Relaxed structures from a DFT study of Re on Hf's site in free-standing monolayer 1T-HfS2

They can include metastable forms and reference structures, such as a clean host or a free molecule. Learned potentials proposed many of the starting structures, and made any amorphous part.

A slab (Hf35ReS72, net moment 3 μB), relaxed in HSE06:
108
Lattice="21.8967 0 0 -10.9484 18.9631 0 0 0 19" pbc="T T F"
S 1.731 1.006 8.08
S 5.451 1.049 8.053
S 9.124 1.049 8.06
S 12.786 1.047 8.075
S 16.446 1.046 8.083
S 20.154 1.006 8.098
S -0.004 4.201 8.078
S 3.627 4.201 8.064
S 7.294 4.212 8.053
S 10.955 4.21 8.06
S 14.61 4.207 8.072
S 18.266 4.197 8.084
S -1.82 7.367 8.085
S 1.817 7.37 8.08
S 5.463 7.374 8.065
S 9.123 7.375 8.055
S 12.78 7.37 8.059
S 16.434 7.367 8.074
S -3.645 10.532 8.074
S 0.001 10.532 8.083
S 3.645 10.538 8.078
S 7.294 10.545 8.064
S 10.948 10.54 8.052
S 14.602 10.537 8.059
S -5.476 13.7 8.06
S -1.823 13.695 8.073
S 1.827 13.696 8.083
S 5.474 13.705 8.079
S 9.124 13.722 8.062
S 12.766 13.718 8.052
S -7.315 16.866 8.051
S -3.654 16.856 8.06
S 0.005 16.854 8.074
S 3.657 16.856 8.085
S 7.307 16.867 8.078
S 10.943 16.961 8.079
Re 0 0 9.5
Hf 3.61 -0.001 9.486
Hf 7.286 0.003 9.486
Hf 10.948 0 9.501
Hf 18.287 0.001 9.514
Hf -1.806 3.126 9.515
Hf 1.802 3.121 9.501
Hf 5.462 3.155 9.481
Hf 9.12 3.16 9.485
Hf 12.776 3.158 9.5
Hf 16.432 3.155 9.51
Hf -3.64 6.311 9.515
Hf 0.002 6.308 9.52
Hf 3.641 6.306 9.501
Hf 7.294 6.32 9.485
Hf 10.948 6.321 9.489
Hf 14.602 6.32 9.499
Hf -5.474 9.481 9.5
Hf -1.823 9.478 9.516
Hf 1.827 9.477 9.517
Hf 5.474 9.482 9.5
Hf 9.122 9.486 9.484
Hf 12.772 9.485 9.484
Hf -3.653 12.643 9.501
Hf 0 12.642 9.512
Hf 3.654 12.643 9.516
Hf 7.307 12.657 9.499
Hf 10.947 12.655 9.48
Hf 14.589 12.652 9.485
Hf -9.143 15.836 9.485
Hf -5.484 15.808 9.49
Hf -1.828 15.805 9.501
Hf 1.828 15.803 9.516
Hf 5.486 15.808 9.519
Hf 9.146 15.842 9.499
Hf 3.663 18.961 9.515
S 0.005 2.002 10.92
S 3.641 2.097 10.923
S 7.291 2.107 10.916
S 10.944 2.11 10.927
S 14.603 2.107 10.94
S 18.263 2.098 10.949
S -1.817 5.245 10.947
S 1.824 5.241 10.937
S 5.475 5.258 10.922
S 9.121 5.267 10.918
S 12.772 5.269 10.927
S 16.425 5.263 10.94
S -3.653 8.426 10.941
S 0 8.422 10.948
S 3.654 8.418 10.936
S 7.304 8.426 10.922
S 10.948 8.431 10.917
S 14.593 8.431 10.926
S -5.486 11.596 10.926
S -1.832 11.593 10.941
S 1.825 11.588 10.946
S 5.485 11.59 10.935
S 9.132 11.593 10.92
S 12.769 11.596 10.915
S -7.318 14.766 10.916
S -3.663 14.756 10.928
S -0.007 14.753 10.941
S 3.655 14.751 10.948
S 7.322 14.762 10.936
S 10.953 14.761 10.921
S -5.498 17.917 10.917
S -1.837 17.916 10.926
S 1.825 17.914 10.941
S 5.498 17.914 10.947
S -9.206 17.957 10.902
S 9.217 17.957 10.92

A slab (Hf35ReS72, charge -1, net moment 2 μB), relaxed in HSE06:
108
Lattice="21.8967 0 0 -10.9484 18.9631 0 0 0 19" pbc="T T F"
S 1.714 1.035 8.019
S 20.178 1.034 8.026
S -0.004 4.227 8.026
S 3.625 4.211 8.04
S 18.265 4.21 8.044
S 5.415 1.033 8.068
S 9.106 1.04 8.07
S 12.786 1.04 8.073
S 16.476 1.033 8.075
S 7.284 4.209 8.052
S 10.946 4.207 8.059
S 14.609 4.208 8.057
S -1.826 7.384 8.059
S 1.819 7.385 8.059
S 5.466 7.378 8.063
S 9.118 7.374 8.067
S 12.774 7.373 8.069
S 16.424 7.377 8.065
S -3.656 10.547 8.072
S -0.002 10.548 8.072
S 3.65 10.548 8.074
S 7.299 10.546 8.079
S 10.946 10.539 8.077
S 14.591 10.544 8.078
S -5.492 13.714 8.086
S -1.833 13.709 8.081
S 1.828 13.709 8.084
S 5.486 13.715 8.092
S 9.132 13.721 8.096
S 12.758 13.721 8.094
S -7.354 16.857 8.082
S -3.679 16.851 8.079
S -0.002 16.852 8.079
S 3.675 16.851 8.085
S 7.347 16.858 8.089
S 10.945 16.944 8.101
Re 0.001 0 9.501
Hf 3.431 0 9.498
Hf 7.219 0.002 9.498
Hf 10.945 0.002 9.501
Hf 14.671 0.001 9.505
Hf 18.458 0.003 9.504
Hf -1.785 3.113 9.456
Hf 1.776 3.11 9.454
Hf 5.431 3.126 9.458
Hf 9.106 3.142 9.479
Hf 12.784 3.141 9.481
Hf 16.458 3.126 9.467
Hf -3.641 6.302 9.49
Hf -0.002 6.314 9.492
Hf 3.634 6.301 9.487
Hf 7.283 6.306 9.491
Hf 10.945 6.309 9.493
Hf 14.607 6.306 9.496
Hf -5.477 9.484 9.502
Hf -1.829 9.486 9.499
Hf 1.824 9.486 9.501
Hf 5.471 9.484 9.503
Hf 9.118 9.481 9.504
Hf 12.772 9.481 9.505
Hf -7.314 12.665 9.513
Hf -3.664 12.661 9.508
Hf -0.003 12.657 9.511
Hf 3.659 12.661 9.513
Hf 7.308 12.666 9.517
Hf 10.945 12.654 9.511
Hf -5.515 15.84 9.536
Hf -1.841 15.826 9.521
Hf 1.836 15.825 9.524
Hf 5.512 15.841 9.545
Hf 9.166 15.857 9.548
Hf 12.726 15.855 9.546
S -0.002 2.021 10.899
S 3.595 2.109 10.914
S 7.267 2.115 10.918
S 10.944 2.114 10.923
S 14.621 2.116 10.924
S 18.297 2.11 10.92
S -1.816 5.246 10.909
S 1.811 5.245 10.907
S 5.457 5.251 10.912
S 9.114 5.257 10.92
S 12.775 5.258 10.922
S 16.435 5.253 10.917
S -3.649 8.422 10.926
S -0.004 8.428 10.927
S 3.643 8.42 10.926
S 7.293 8.418 10.931
S 10.945 8.418 10.933
S 14.599 8.42 10.932
S -5.481 11.59 10.939
S -1.832 11.594 10.935
S 1.824 11.593 10.937
S 5.476 11.589 10.942
S 9.124 11.582 10.945
S 12.769 11.583 10.944
S -3.667 14.759 10.945
S -0.005 14.76 10.944
S -5.534 17.934 10.927
S -1.844 17.927 10.93
S 1.835 17.927 10.933
S 5.527 17.934 10.935
S 10.947 14.741 10.976
S -7.322 14.757 10.958
S 3.658 14.759 10.951
S 7.318 14.757 10.963
S -9.232 17.931 10.981
S 9.231 17.932 10.98

A slab (Hf35ReS72, charge -1, net moment 2 μB), relaxed in HSE06:
108
Lattice="21.8967 0 0 -10.9484 18.9631 0 0 0 19" pbc="T T F"
S 1.719 1.038 8.018
S 20.182 1.032 8.025
S 0 4.228 8.028
S 3.631 4.209 8.042
S 18.27 4.208 8.043
S 5.417 1.032 8.072
S 9.106 1.039 8.071
S 12.787 1.039 8.069
S 16.479 1.031 8.069
S 7.285 4.204 8.056
S 10.947 4.204 8.059
S 14.612 4.204 8.053
S -1.822 7.383 8.06
S 1.822 7.383 8.059
S 5.469 7.375 8.062
S 9.12 7.369 8.065
S 12.776 7.37 8.065
S 16.429 7.375 8.063
S -3.652 10.546 8.071
S 0 10.547 8.07
S 3.652 10.546 8.069
S 7.301 10.543 8.072
S 10.949 10.535 8.071
S 14.596 10.543 8.075
S -5.488 13.714 8.087
S -1.831 13.708 8.08
S 1.83 13.707 8.078
S 5.488 13.713 8.082
S 9.136 13.719 8.089
S 12.764 13.719 8.091
S -7.353 16.855 8.083
S -3.679 16.851 8.079
S -0.002 16.852 8.075
S 3.676 16.851 8.076
S 7.353 16.856 8.081
S 10.953 16.945 8.1
Re 0.011 0 9.5
Hf 3.429 0 9.5
Hf 7.218 0 9.501
Hf 10.945 0 9.499
Hf 14.67 0 9.498
Hf 18.454 0.001 9.5
Hf -1.778 3.107 9.455
Hf 1.783 3.109 9.453
Hf 5.434 3.123 9.467
Hf 9.108 3.14 9.482
Hf 12.785 3.14 9.48
Hf 16.459 3.127 9.462
Hf -3.635 6.3 9.489
Hf 0.001 6.311 9.496
Hf 3.637 6.299 9.489
Hf 7.286 6.304 9.491
Hf 10.948 6.307 9.491
Hf 14.61 6.305 9.489
Hf -5.474 9.482 9.499
Hf -1.826 9.485 9.499
Hf 1.827 9.485 9.499
Hf 5.474 9.482 9.498
Hf 9.121 9.478 9.498
Hf 12.775 9.479 9.5
Hf -7.312 12.664 9.512
Hf -3.662 12.659 9.509
Hf -0.001 12.657 9.507
Hf 3.662 12.659 9.507
Hf 7.313 12.664 9.508
Hf 10.948 12.652 9.503
Hf -5.513 15.84 9.538
Hf -1.839 15.824 9.519
Hf 1.838 15.823 9.516
Hf 5.513 15.837 9.531
Hf 9.171 15.857 9.544
Hf 12.732 15.854 9.547
S 0.004 2.019 10.9
S 3.594 2.108 10.918
S 7.271 2.113 10.923
S 10.949 2.111 10.923
S 14.625 2.112 10.919
S 18.3 2.107 10.916
S -1.813 5.245 10.909
S 1.815 5.246 10.909
S 16.436 5.249 10.913
S 5.46 5.251 10.915
S 9.118 5.257 10.92
S 12.779 5.256 10.918
S -3.647 8.42 10.925
S 0 8.429 10.927
S 3.648 8.422 10.924
S 7.296 8.419 10.928
S 10.948 8.417 10.928
S 14.601 8.417 10.928
S -5.479 11.588 10.937
S -1.827 11.594 10.934
S 1.828 11.594 10.933
S 5.48 11.59 10.934
S 9.126 11.581 10.938
S 12.77 11.58 10.94
S -3.663 14.759 10.946
S 0.001 14.76 10.94
S 3.663 14.759 10.942
S -5.532 17.932 10.93
S -1.841 17.924 10.929
S 1.841 17.924 10.927
S 5.529 17.931 10.927
S 10.948 14.735 10.971
S -7.319 14.754 10.959
S 7.319 14.756 10.953
S -9.23 17.926 10.982
S 9.233 17.931 10.974

A slab (Hf35ReS72, charge -2, net moment 1 μB), relaxed in HSE06:
108
Lattice="21.8967 0 0 -10.9484 18.9631 0 0 0 19" pbc="T T F"
S 20.134 1.042 7.931
S 10.971 16.915 7.929
S 1.656 0.956 8.011
S 5.428 1.029 8.001
S 9.112 1.039 8.012
S 12.789 1.039 8.016
S 16.477 1.034 8.019
S -0.007 4.205 7.991
S 3.605 4.187 8.001
S 7.281 4.204 7.994
S 10.945 4.206 7.996
S 14.606 4.208 7.99
S 18.268 4.204 7.987
S -1.812 7.373 8.008
S 1.816 7.372 8.018
S 5.455 7.372 8.012
S 9.115 7.375 7.996
S 12.774 7.375 7.994
S 16.43 7.375 7.996
S -3.64 10.54 8.009
S 0.01 10.541 8.025
S 3.65 10.55 8.027
S 10.948 10.544 7.99
S 14.602 10.541 7.995
S 7.294 10.556 8.016
S -5.469 13.707 8.008
S -1.815 13.701 8.025
S 1.842 13.705 8.039
S 5.489 13.733 8.043
S 12.775 13.718 7.985
S 9.133 13.753 8.018
S 0.013 16.85 8.027
S -7.31 16.855 7.991
S -3.656 16.85 8.017
S 3.689 16.85 8.043
S 7.341 16.881 8.028
Hf 10.97 -0.001 9.445
Hf 1.73 3.025 9.411
Hf 5.42 3.129 9.402
Hf 9.109 3.147 9.421
Hf 12.793 3.142 9.419
Hf 16.47 3.114 9.399
Hf 20.113 3.062 9.432
Hf 3.621 6.28 9.441
Hf 7.28 6.315 9.421
Hf 10.947 6.32 9.42
Hf 14.611 6.307 9.423
Hf 18.263 6.284 9.426
Hf -5.474 9.481 9.432
Hf -1.82 9.472 9.448
Hf 5.484 9.502 9.445
Hf 9.117 9.508 9.418
Hf 12.768 9.5 9.423
Hf -3.655 12.651 9.448
Hf 10.932 12.707 9.397
Hf 14.574 12.674 9.425
Hf 12.708 15.887 9.43
Re 10.71 18.823 9.415
Hf -7.465 18.949 9.411
Hf -3.7 18.959 9.441
Hf 14.707 -0.002 9.453
Hf -0.001 6.28 9.461
Hf 1.836 9.475 9.461
Hf 0.017 12.652 9.464
Hf 3.69 12.669 9.476
Hf 7.352 12.738 9.453
Hf -5.51 15.823 9.46
Hf -1.824 15.816 9.461
Hf 1.868 15.824 9.476
Hf 5.57 15.858 9.521
Hf 9.254 16.045 9.477
Hf 7.571 18.955 9.477
S -0.055 1.958 10.844
S 12.767 11.599 10.85
S -9.279 17.935 10.845
S 3.603 2.08 10.852
S 7.273 2.11 10.857
S 10.947 2.117 10.864
S 14.619 2.124 10.866
S 18.278 2.12 10.883
S -1.827 5.244 10.862
S 1.809 5.213 10.862
S 5.464 5.243 10.857
S 9.117 5.264 10.853
S 12.774 5.266 10.853
S 16.428 5.257 10.851
S -3.652 8.42 10.863
S 0 8.42 10.881
S 3.654 8.41 10.874
S 7.307 8.422 10.864
S 10.947 8.429 10.852
S 14.595 8.427 10.856
S -5.483 11.591 10.862
S -1.826 11.588 10.879
S 1.834 11.588 10.892
S 5.498 11.59 10.884
S 9.15 11.599 10.865
S -7.32 14.759 10.861
S -3.657 14.753 10.881
S 0.004 14.757 10.891
S 3.667 14.759 10.91
S 7.348 14.773 10.907
S 10.975 14.77 10.882
S -5.529 17.924 10.862
S -1.839 17.922 10.874
S 1.838 17.929 10.884
S 5.519 17.94 10.908
S 9.132 17.915 11.072

A slab (Hf35ReS72, charge -2, net moment 1 μB), relaxed in HSE06:
108
Lattice="21.8967 0 0 -10.9484 18.9631 0 0 0 19" pbc="T T F"
S 20.13 1.036 7.928
S 10.967 16.912 7.931
S 1.654 0.952 8.014
S 5.425 1.024 8.008
S 9.107 1.035 8.018
S 12.783 1.035 8.017
S 16.473 1.029 8.016
S -0.008 4.201 7.991
S 3.604 4.182 8.005
S 7.278 4.199 7.999
S 10.94 4.202 7.999
S 14.601 4.205 7.988
S 18.265 4.201 7.983
S -1.814 7.37 8.008
S 1.814 7.367 8.019
S 5.453 7.367 8.015
S 9.112 7.37 7.998
S 12.77 7.371 7.994
S 16.427 7.372 7.995
S -3.643 10.537 8.01
S 0.006 10.537 8.026
S 3.647 10.546 8.027
S 10.945 10.541 7.99
S 14.6 10.537 7.996
S 7.291 10.552 8.015
S -5.471 13.704 8.011
S -1.819 13.698 8.028
S 1.838 13.702 8.039
S 5.486 13.729 8.042
S 9.132 13.749 8.018
S 12.773 13.714 7.987
S -3.659 16.847 8.024
S 0.008 16.846 8.031
S 3.684 16.846 8.042
S -7.312 16.852 7.995
S 7.339 16.876 8.027
Hf 1.728 3.022 9.413
Hf 5.418 3.125 9.407
Hf 9.106 3.143 9.426
Hf 12.789 3.138 9.418
Hf 16.467 3.11 9.394
Hf 20.111 3.057 9.427
Hf 3.619 6.277 9.444
Hf 7.277 6.311 9.425
Hf 10.944 6.316 9.423
Hf 14.608 6.303 9.422
Hf 18.26 6.28 9.425
Hf -1.823 9.468 9.448
Hf 5.482 9.498 9.445
Hf 9.114 9.504 9.418
Hf 12.765 9.495 9.422
Hf 16.42 9.477 9.433
Hf 10.929 12.702 9.4
Hf 14.571 12.67 9.427
Hf 12.707 15.882 9.432
Re 10.705 18.821 9.417
Hf -7.47 18.946 9.418
Hf -3.703 18.955 9.448
Hf 0.019 18.958 9.449
Hf -0.004 6.276 9.462
Hf 1.834 9.472 9.461
Hf -3.658 12.647 9.451
Hf 0.014 12.648 9.464
Hf 3.687 12.665 9.476
Hf 7.349 12.735 9.452
Hf -5.512 15.819 9.466
Hf -1.827 15.812 9.466
Hf 1.865 15.821 9.478
Hf 5.567 15.855 9.518
Hf 9.25 16.038 9.476
Hf 3.756 18.958 9.452
Hf 7.57 18.951 9.477
S -0.058 1.954 10.844
S 16.425 5.253 10.848
S -9.285 17.93 10.848
S 3.599 2.077 10.857
S 7.27 2.107 10.864
S 10.945 2.114 10.867
S 14.617 2.121 10.863
S 18.275 2.117 10.879
S -1.83 5.238 10.86
S 1.806 5.209 10.864
S 5.461 5.24 10.861
S 9.114 5.261 10.857
S 12.771 5.262 10.853
S -3.655 8.415 10.863
S -0.003 8.416 10.882
S 3.651 8.407 10.875
S 7.304 8.42 10.865
S 10.944 8.426 10.853
S 14.592 8.422 10.855
S -5.486 11.586 10.864
S -1.828 11.583 10.881
S 1.831 11.584 10.892
S 5.495 11.587 10.883
S 9.146 11.595 10.864
S 12.764 11.593 10.851
S -3.659 14.748 10.886
S -7.324 14.753 10.864
S 0.002 14.752 10.894
S 3.665 14.755 10.909
S 7.343 14.769 10.907
S 10.972 14.765 10.883
S -5.533 17.919 10.869
S -1.841 17.918 10.88
S 1.836 17.925 10.885
S 5.515 17.936 10.906
S 9.126 17.908 11.072

A slab (Hf35ReS72, charge +2, net moment 1 μB), relaxed in rev-vdW-DF2:
108
Lattice="21.7761 0 0 -10.888 18.8586 0 0 0 19" pbc="T T F"
S 1.805 1.043 7.971
S -1.832 7.309 8.038
S -3.649 10.465 8.033
S -0.004 10.467 8.017
S 3.646 10.472 8.046
S -5.475 13.617 8.038
S -1.825 13.621 8.016
S 1.824 13.626 8.03
S -3.645 16.787 8.049
S 0.004 16.78 8.045
S 5.382 1.043 8.116
S 16.398 1.018 8.131
S 9.058 1.062 8.075
S 12.708 1.053 8.079
S 0.033 4.143 8.1
S 3.594 4.14 8.117
S 18.175 4.15 8.081
S 7.24 4.18 8.111
S 10.886 4.189 8.098
S 14.532 4.178 8.096
S 1.827 7.309 8.05
S 5.448 7.314 8.076
S 9.071 7.333 8.098
S 12.702 7.333 8.092
S 16.331 7.316 8.072
S 7.265 10.479 8.079
S 10.884 10.495 8.097
S 14.501 10.485 8.072
S 5.462 13.634 8.07
S 9.08 13.692 8.131
S 12.681 13.665 8.082
S -7.284 16.815 8.1
S 3.651 16.771 8.07
S 20.07 0.955 8.175
S 7.292 16.783 8.157
S 10.862 16.904 8.175
Re 0.243 0.141 9.222
Hf 7.317 0.007 9.513
Hf 10.913 -0.001 9.524
Hf 14.526 0.008 9.515
Hf 12.706 3.148 9.544
Hf 16.332 3.12 9.546
Hf -1.825 3.17 9.547
Hf -0.027 6.328 9.463
Hf 3.665 6.333 9.514
Hf 10.897 6.291 9.543
Hf 14.515 6.279 9.539
Hf 18.124 6.287 9.529
Hf -1.822 9.442 9.47
Hf 1.812 9.442 9.466
Hf 9.08 9.43 9.544
Hf 12.695 9.431 9.539
Hf 16.321 9.423 9.513
Hf 5.455 9.452 9.525
Hf -3.623 12.56 9.469
Hf 0.006 12.576 9.455
Hf 3.627 12.57 9.491
Hf 7.27 12.576 9.516
Hf 10.868 12.583 9.546
Hf 14.507 12.552 9.529
Hf -9.055 15.693 9.549
Hf -5.421 15.671 9.461
Hf -1.805 15.706 9.465
Hf 1.812 15.714 9.491
Hf 5.424 15.704 9.524
Hf 5.46 3.152 9.584
Hf 9.084 3.156 9.554
Hf 1.829 3.272 9.649
Hf 7.275 6.289 9.554
Hf -7.14 18.807 9.649
Hf 9.027 15.745 9.696
Hf 7.261 18.804 9.697
S 0.028 1.876 10.874
S -3.616 8.383 10.946
S -0.004 8.381 10.923
S -5.436 11.536 10.946
S -1.815 11.525 10.916
S 1.8 11.521 10.923
S -3.632 14.664 10.923
S -0.011 14.657 10.923
S -9.249 17.945 10.875
S 3.598 2.077 11.003
S 7.259 2.075 10.995
S 10.89 2.081 10.983
S 14.525 2.083 10.988
S 18.185 2.118 11.015
S -1.787 5.233 10.968
S 5.426 5.249 10.996
S 9.073 5.238 11
S 12.707 5.236 10.992
S 16.346 5.235 10.98
S 1.782 5.267 11.019
S 3.604 8.381 10.956
S 7.248 8.39 10.983
S 10.888 8.387 10.992
S 14.526 8.386 10.974
S 5.43 11.527 10.961
S 9.067 11.537 10.988
S 12.706 11.538 10.981
S -7.249 14.695 10.968
S 3.613 14.658 10.956
S 7.226 14.654 11.029
S 10.926 14.689 11.015
S -5.435 17.769 11.018
S -1.828 17.789 10.955
S 1.809 17.798 10.96
S 5.415 17.79 11.029
S 9.208 17.889 10.958

A slab (Hf35ReS72, charge +1, net moment 2 μB), relaxed in rev-vdW-DF2:
108
Lattice="21.7761 0 0 -10.888 18.8586 0 0 0 19" pbc="T T F"
S 1.701 0.989 8.047
S 5.425 1.056 8.025
S -0.027 4.15 8.042
S 3.617 4.168 8.041
S -1.822 7.31 8.039
S 1.814 7.315 8.03
S -3.644 10.467 8.032
S 0 10.467 8.016
S 3.641 10.472 8.032
S -5.465 13.622 8.028
S -1.82 13.624 8.011
S 1.825 13.625 8.017
S 5.467 13.632 8.042
S -7.295 16.761 8.011
S -3.639 16.775 8.02
S 0.005 16.778 8.029
S 3.654 16.781 8.044
S 16.38 1.043 8.086
S 20.071 0.975 8.1
S 9.071 1.06 8.055
S 12.72 1.059 8.069
S 7.254 4.188 8.072
S 10.891 4.195 8.089
S 14.528 4.187 8.09
S 18.17 4.152 8.077
S 5.45 7.324 8.06
S 9.078 7.334 8.088
S 12.702 7.334 8.095
S 16.329 7.32 8.069
S 7.273 10.482 8.068
S 10.89 10.488 8.086
S 14.501 10.482 8.064
S 9.087 13.654 8.079
S 12.675 13.653 8.053
S 7.307 16.799 8.073
S 10.86 16.889 8.077
Hf 3.613 0.001 9.427
Hf 7.255 0 9.486
Hf 10.888 0.001 9.498
Hf 14.521 0.003 9.513
Hf -1.807 3.134 9.539
Hf 1.799 3.12 9.467
Hf 5.436 3.142 9.505
Hf 9.071 3.142 9.525
Hf 12.703 3.144 9.535
Hf 16.333 3.142 9.536
Hf -3.629 6.283 9.505
Hf 0.006 6.282 9.477
Hf 3.624 6.277 9.491
Hf 7.256 6.285 9.525
Hf 10.887 6.285 9.546
Hf 14.516 6.286 9.539
Hf -5.443 9.428 9.504
Hf -1.814 9.427 9.468
Hf 1.816 9.428 9.47
Hf 5.443 9.427 9.5
Hf 9.071 9.428 9.532
Hf 12.7 9.431 9.538
Hf -7.257 12.57 9.495
Hf -3.628 12.574 9.462
Hf 0 12.571 9.453
Hf 3.631 12.571 9.472
Hf 7.261 12.575 9.507
Hf 10.88 12.575 9.53
Hf -9.071 15.72 9.484
Hf -5.439 15.723 9.461
Hf -1.812 15.716 9.463
Hf 1.817 15.717 9.469
Hf 5.449 15.716 9.487
Hf 9.08 15.73 9.545
Re 10.886 18.836 9.491
Hf 18.162 0.003 9.558
S 0.021 1.961 10.918
S 3.587 2.054 10.923
S 1.802 5.203 10.926
S -3.615 8.381 10.94
S -0.001 8.372 10.918
S 3.615 8.375 10.932
S -5.442 11.546 10.935
S -1.814 11.528 10.908
S 1.81 11.526 10.912
S 5.436 11.535 10.94
S -7.278 14.713 10.931
S -3.64 14.675 10.909
S -0.002 14.666 10.908
S 3.635 14.672 10.923
S -5.488 17.818 10.907
S -1.827 17.802 10.927
S 1.821 17.799 10.94
S -9.176 17.897 10.902
S 9.19 17.864 10.95
S 7.235 2.079 10.951
S 10.884 2.081 10.967
S 14.529 2.084 10.976
S 18.175 2.09 10.989
S -1.791 5.215 10.956
S 5.421 5.223 10.955
S 9.062 5.232 10.98
S 12.708 5.235 10.988
S 16.352 5.237 10.974
S 7.246 8.385 10.968
S 10.886 8.391 10.987
S 14.531 8.392 10.973
S 9.071 11.543 10.973
S 12.711 11.551 10.966
S 7.264 14.688 10.96
S 10.913 14.71 10.967
S 5.469 17.803 10.966

A slab (Hf35ReS72, net moment 3 μB), relaxed in rev-vdW-DF2:
108
Lattice="21.7761 0 0 -10.888 18.8586 0 0 0 19" pbc="T T F"
S 0 4.162 8.045
S -1.811 7.321 8.046
S 1.812 7.321 8.047
S -3.632 10.477 8.046
S 0 10.473 8.042
S 3.633 10.476 8.048
S -1.819 13.624 8.045
S 1.819 13.623 8.045
S -7.284 16.777 8.049
S 0 16.766 8.049
S 3.642 16.767 8.05
S 7.284 16.777 8.048
S 1.722 0.994 8.057
S 5.414 1.041 8.057
S 9.065 1.047 8.058
S 12.71 1.047 8.057
S 16.362 1.04 8.055
S 20.055 0.994 8.056
S 3.609 4.169 8.055
S 7.25 4.186 8.06
S 10.888 4.19 8.063
S 14.525 4.186 8.058
S 18.168 4.168 8.053
S 5.441 7.328 8.057
S 9.073 7.335 8.064
S 12.703 7.335 8.062
S 16.335 7.328 8.054
S 7.263 10.484 8.058
S 10.888 10.488 8.061
S 14.513 10.485 8.057
S -5.454 13.63 8.05
S 5.454 13.63 8.05
S 9.083 13.649 8.058
S 12.693 13.65 8.058
S -3.643 16.767 8.051
S 10.888 16.87 8.059
Re 0 0 9.501
Hf 3.574 0 9.5
Hf 7.239 0 9.503
Hf 10.888 0 9.502
Hf 14.537 0 9.501
Hf 18.201 0.001 9.499
Hf -1.788 3.096 9.499
Hf 1.787 3.097 9.499
Hf 5.428 3.134 9.5
Hf 9.068 3.14 9.507
Hf 12.707 3.14 9.507
Hf 16.346 3.136 9.497
Hf -3.619 6.269 9.496
Hf 0 6.27 9.498
Hf 3.62 6.27 9.499
Hf 7.253 6.284 9.507
Hf 10.888 6.286 9.512
Hf 14.523 6.285 9.505
Hf -5.444 9.43 9.498
Hf -1.816 9.424 9.491
Hf 1.815 9.424 9.492
Hf 5.444 9.43 9.501
Hf 9.073 9.435 9.509
Hf 12.703 9.436 9.507
Hf -7.268 12.59 9.502
Hf -3.635 12.576 9.494
Hf 0 12.572 9.489
Hf 3.635 12.575 9.495
Hf 7.269 12.59 9.501
Hf 10.888 12.589 9.502
Hf -5.459 15.725 9.503
Hf -1.82 15.719 9.496
Hf 1.819 15.719 9.496
Hf 5.458 15.725 9.502
Hf -9.101 15.761 9.502
Hf 9.099 15.763 9.503
S 0 1.989 10.942
S -1.806 5.21 10.941
S 1.805 5.21 10.943
S 16.343 5.23 10.949
S -3.625 8.374 10.941
S 0 8.372 10.939
S 3.624 8.375 10.943
S -5.448 11.531 10.944
S -1.815 11.523 10.937
S 1.815 11.524 10.937
S 5.448 11.532 10.945
S -7.279 14.691 10.947
S -3.638 14.672 10.943
S 0 14.668 10.939
S 3.638 14.673 10.942
S 7.279 14.691 10.946
S -5.475 17.818 10.946
S -1.823 17.811 10.946
S 1.823 17.811 10.945
S 5.474 17.818 10.945
S -9.166 17.865 10.944
S 9.165 17.866 10.944
S 3.604 2.082 10.953
S 7.245 2.093 10.952
S 10.889 2.093 10.954
S 14.532 2.093 10.951
S 18.171 2.082 10.952
S 5.433 5.23 10.951
S 9.069 5.236 10.957
S 12.708 5.236 10.956
S 7.256 8.383 10.954
S 10.889 8.386 10.958
S 14.521 8.383 10.952
S 9.076 11.538 10.954
S 12.7 11.537 10.953
S 10.888 14.697 10.955
